Relaxed crystal structures

BaCuSeF (P4/nmm), relaxed in r2SCAN+rVV10:
{"group": "P4/nmm", "origin": 2, "cell": {"a": 4.2, "c": 9.093}, "sites": [["Ba", "2c", 0.25, 0.25, 0.3283], ["Cu", "2a", 0.75, 0.25, 0], ["Se", "2c", 0.25, 0.25, 0.8473], ["F", "2b", 0.75, 0.25, 0.5]]}
